Relaxed structures: P63/mmc WS2(0001) on I4/mmm Sr3Ti2O7(001)

5 cells of WS2(0001) on 3 of Sr3Ti2O7(001), with [1-100] along [1-10]; the film is strained by +4.4% and +0.4% in the plane and −0.6% along its normal. The learned potential PET-MAD placed the film on the substrate, for up to three pairs of terminations. DFT then relaxed up to 6 Å on each side of the interface, with the rest of the substrate held and the rest of the film rigid, and the same atoms of each slab alone.

The interface (42 O, 40 S, 18 Sr, 12 Ti and 20 W atoms), relaxed in r2SCAN+rVV10:
132
Lattice="3.896 3.896 0 -7.7921 3.896 0 0 0 56" pbc="T T F"
O -3.9 3.893 6.799
O -0.004 3.893 6.799
O 3.892 3.893 6.799
Sr -1.94 1.952 6.999
Sr -5.836 5.848 6.999
Sr -1.94 5.848 6.999
O -0.001 1.946 8.748
Ti -7.787 3.898 8.708
O -5.845 3.894 8.748
Ti -3.891 3.898 8.708
O -1.949 3.894 8.748
Ti 0.005 3.898 8.708
O 1.947 3.894 8.748
O -3.897 5.842 8.748
O -0.001 5.842 8.748
Sr -1.943 1.949 10.73
O -3.898 3.894 10.715
O -0.002 3.894 10.715
O 3.894 3.894 10.715
Sr -5.839 5.845 10.73
Sr -1.943 5.845 10.73
Ti 0 0 12.685
O -3.896 1.948 12.655
O 0 1.948 12.655
O -5.844 3.896 12.655
Ti -3.896 3.896 12.685
O -1.948 3.896 12.655
Ti 0 3.896 12.685
O 1.948 3.896 12.655
O -3.896 5.844 12.655
Sr -1.948 1.948 14.453
Sr 1.948 1.948 14.453
Sr -1.948 5.844 14.453
O 0 0 14.642
O -3.896 3.896 14.642
O 0 3.896 14.642
O -1.948 1.948 16.928
O 1.948 1.948 16.928
O -1.948 5.844 16.928
Sr 0 0 17.117
Sr -3.896 3.896 17.117
Sr 0 3.896 17.117
O -3.896 1.948 18.914
Ti -1.948 1.948 18.885
O 0 1.948 18.914
Ti 1.948 1.948 18.885
O -5.844 3.896 18.914
O -1.948 3.896 18.914
O 1.948 3.896 18.914
O -3.896 5.844 18.914
Ti -1.948 5.844 18.885
O -1.948 1.948 20.865
O 1.939 1.942 20.861
Sr -3.901 3.895 20.85
Sr -0.003 3.896 20.852
Sr 3.893 3.892 20.85
O -1.952 5.835 20.861
O -0.008 1.941 22.841
O -5.854 3.889 22.821
O -1.95 3.887 22.84
O 1.94 3.888 22.814
O -3.902 5.833 22.817
O -0.008 5.839 22.818
Ti -1.954 1.945 22.861
Ti 1.94 1.945 22.86
Ti -1.955 5.841 22.861
Sr -3.909 3.893 24.584
Sr 0.006 3.905 24.594
Sr -3.907 7.779 24.582
O -1.984 1.907 24.781
O -5.835 5.838 24.775
O -1.96 5.845 24.776
S -1.217 2.782 27.69
S 1.897 3.557 27.686
S -6.674 4.332 27.689
S -3.562 5.116 27.689
S -0.44 5.896 27.686
W -0.695 0.97 29.229
W -3.028 3.304 29.23
W 0.089 4.088 29.235
W -5.371 5.643 29.226
W -2.25 6.418 29.226
S -1.22 2.778 30.77
S 1.897 3.555 30.767
S -6.677 4.333 30.762
S -3.561 5.114 30.763
S -0.442 5.896 30.768
S -2.583 1.411 33.914
S 0.534 2.19 33.914
S -4.921 3.748 33.914
S -1.804 4.528 33.914
S -4.141 6.865 33.914
W -0.771 0.884 35.455
W -3.109 3.222 35.455
W 0.008 4.001 35.455
W -5.447 5.56 35.455
W -2.33 6.339 35.455
S -2.585 1.411 36.998
S 0.532 2.19 36.998
S -4.923 3.749 36.998
S -1.806 4.528 36.998
S -4.144 6.865 36.998
S -0.768 0.882 40.092
S -3.106 3.22 40.092
S 0.011 3.999 40.092
S -5.443 5.558 40.092
S -2.327 6.337 40.092
W -2.58 1.409 41.632
W 0.537 2.189 41.632
W -4.918 3.747 41.632
W -1.801 4.526 41.632
W -4.138 6.864 41.632
S -0.768 0.882 43.172
S -3.106 3.22 43.172
S 0.011 3.999 43.172
S -5.443 5.558 43.172
S -2.326 6.337 43.172
S -2.583 1.42 46.236
S 0.534 2.199 46.236
S -4.92 3.758 46.236
S -1.804 4.537 46.236
S -4.141 6.875 46.236
W -0.772 0.891 47.778
W -3.11 3.229 47.778
W 0.007 4.008 47.778
W -5.447 5.566 47.778
W -2.331 6.346 47.778
S -2.583 1.418 49.321
S 0.533 2.197 49.321
S -4.921 3.756 49.321
S -1.804 4.535 49.321
S -4.142 6.872 49.321

The strained slab of P63/mmc WS2(0001) alone (40 S and 20 W atoms), relaxed in r2SCAN+rVV10:
60
Lattice="3.896 3.896 0 -7.7921 3.896 0 0 0 34.56" pbc="T T F"
S -1.251 2.749 6.498
S 1.866 3.527 6.498
S -6.705 4.307 6.498
S -3.589 5.086 6.498
S -0.472 5.865 6.498
W -0.723 0.939 8.035
W -3.061 3.277 8.035
W 0.056 4.056 8.035
W -5.398 5.614 8.036
W -2.281 6.393 8.035
S -1.25 2.748 9.57
S 1.866 3.529 9.57
S -6.705 4.307 9.57
S -3.588 5.087 9.57
S -0.472 5.865 9.569
S -2.576 1.419 12.608
S 0.541 2.199 12.608
S -4.913 3.757 12.608
S -1.796 4.536 12.608
S -4.134 6.874 12.608
W -0.764 0.893 14.15
W -3.101 3.231 14.15
W 0.015 4.01 14.15
W -5.439 5.568 14.15
W -2.322 6.348 14.15
S -2.578 1.42 15.692
S 0.539 2.199 15.692
S -4.915 3.757 15.692
S -1.799 4.536 15.692
S -4.136 6.874 15.692
S -0.761 0.891 18.786
S -3.098 3.229 18.786
S 0.018 4.008 18.786
S -5.436 5.566 18.786
S -2.319 6.346 18.786
W -2.573 1.418 20.326
W 0.544 2.197 20.326
W -4.91 3.756 20.326
W -1.793 4.535 20.326
W -4.131 6.873 20.326
S -0.761 0.891 21.866
S -3.098 3.229 21.866
S 0.019 4.008 21.866
S -5.436 5.566 21.866
S -2.319 6.346 21.866
S -2.575 1.429 24.93
S 0.542 2.208 24.93
S -4.913 3.766 24.93
S -1.796 4.546 24.93
S -4.134 6.883 24.93
W -0.765 0.9 26.472
W -3.102 3.237 26.472
W 0.014 4.016 26.472
W -5.44 5.575 26.472
W -2.323 6.354 26.472
S -2.576 1.426 28.015
S 0.541 2.206 28.015
S -4.914 3.764 28.015
S -1.797 4.543 28.015
S -4.135 6.881 28.015
